Relaxed structures: F-43m BeS(110) on Pna21 CdP2(010)

6 cells of BeS(110) on 2 of CdP2(010), with [001] along [100]; the film is strained by +1.9% and +0.2% in the plane and −0.5% along its normal. The learned potential PET-MAD placed the film on the substrate, for up to three pairs of terminations. DFT then relaxed up to 6 Å on each side of the interface, with the rest of the substrate held and the rest of the film rigid, and the same atoms of each slab alone.

The strained slab of F-43m BeS(110) alone (66 Be and 66 S atoms), relaxed in r2SCAN+rVV10:
132
Lattice="0 9.9192 0 -10.3401 0 0 0 0 30.24" pbc="T T F"
S -7.313 1.801 6.51
S -3.866 1.801 6.509
S -0.419 1.801 6.509
S -7.312 6.76 6.509
S -3.866 6.761 6.509
S -0.42 6.76 6.509
Be -9.036 0.848 6.973
Be -5.589 0.848 6.973
Be -2.143 0.848 6.973
Be -9.036 5.808 6.973
Be -5.589 5.808 6.973
Be -2.143 5.808 6.973
Be -7.313 3.003 8.227
Be -3.866 3.003 8.227
Be -0.419 3.003 8.227
Be -7.313 7.962 8.227
Be -3.866 7.962 8.227
Be -0.419 7.962 8.227
S -9.036 4.236 8.283
S -5.589 4.236 8.283
S -2.142 4.236 8.283
S -9.036 9.196 8.283
S -5.59 9.196 8.283
S -2.143 9.196 8.283
Be -9.036 0.527 10.009
Be -5.589 0.527 10.009
Be -2.142 0.527 10.009
S -7.313 1.77 9.988
S -3.866 1.77 9.988
S -0.419 1.77 9.988
Be -9.036 5.487 10.009
Be -5.589 5.487 10.009
Be -2.143 5.487 10.009
S -7.312 6.729 9.988
S -3.866 6.73 9.988
S -0.419 6.729 9.988
Be -7.312 3.004 11.699
Be -3.866 3.004 11.699
Be -0.419 3.004 11.699
S -9.036 4.238 11.699
S -5.589 4.238 11.699
S -2.142 4.238 11.699
Be -7.312 7.964 11.699
Be -3.866 7.964 11.699
Be -0.419 7.964 11.699
S -9.036 9.198 11.699
S -5.589 9.198 11.699
S -2.142 9.198 11.699
Be -9.036 0.524 13.41
Be -5.589 0.524 13.41
Be -2.142 0.524 13.41
S -7.312 1.759 13.41
S -3.866 1.759 13.41
S -0.419 1.759 13.41
Be -9.036 5.484 13.41
Be -5.589 5.484 13.41
Be -2.142 5.484 13.41
S -7.312 6.718 13.41
S -3.866 6.718 13.41
S -0.419 6.718 13.41
Be -7.312 3.004 15.121
Be -3.866 3.004 15.121
Be -0.419 3.004 15.121
S -9.036 4.238 15.121
S -5.589 4.238 15.121
S -2.142 4.238 15.121
Be -7.312 7.964 15.121
Be -3.866 7.964 15.121
Be -0.419 7.964 15.121
S -9.036 9.198 15.121
S -5.589 9.198 15.121
S -2.142 9.198 15.121
Be -9.036 0.524 16.833
Be -5.589 0.524 16.833
Be -2.142 0.524 16.833
S -7.312 1.759 16.832
S -3.866 1.759 16.832
S -0.419 1.759 16.832
Be -9.036 5.484 16.833
Be -5.589 5.484 16.833
Be -2.142 5.484 16.833
S -7.312 6.718 16.832
S -3.866 6.718 16.832
S -0.419 6.718 16.832
Be -7.312 3.004 18.544
Be -3.866 3.004 18.544
Be -0.419 3.004 18.544
S -9.036 4.238 18.544
S -5.589 4.238 18.544
S -2.142 4.238 18.544
Be -7.312 7.964 18.544
Be -3.866 7.964 18.544
Be -0.419 7.964 18.544
S -9.036 9.198 18.544
S -5.589 9.198 18.544
S -2.142 9.198 18.544
Be -9.035 0.526 20.227
Be -5.588 0.526 20.227
Be -2.142 0.526 20.227
Be -9.035 5.486 20.227
Be -5.588 5.486 20.227
Be -2.142 5.486 20.227
S -7.312 1.766 20.254
S -3.866 1.766 20.254
S -0.419 1.766 20.254
S -7.312 6.726 20.254
S -3.866 6.726 20.254
S -0.419 6.726 20.254
S -9.034 4.234 21.948
S -5.587 4.234 21.948
S -2.14 4.234 21.948
S -9.034 9.194 21.948
S -5.587 9.194 21.948
S -2.14 9.194 21.948
Be -7.31 3.003 21.998
Be -3.863 3.003 21.998
Be -0.416 3.003 21.998
Be -7.31 7.962 21.998
Be -3.863 7.962 21.998
Be -0.416 7.962 21.998
Be -9.038 0.865 23.237
Be -5.591 0.865 23.237
Be -2.145 0.865 23.237
Be -9.038 5.824 23.237
Be -5.591 5.824 23.237
Be -2.145 5.824 23.237
S -7.315 1.808 23.724
S -3.868 1.808 23.724
S -0.421 1.808 23.724
S -7.315 6.768 23.724
S -3.868 6.768 23.724
S -0.421 6.768 23.724
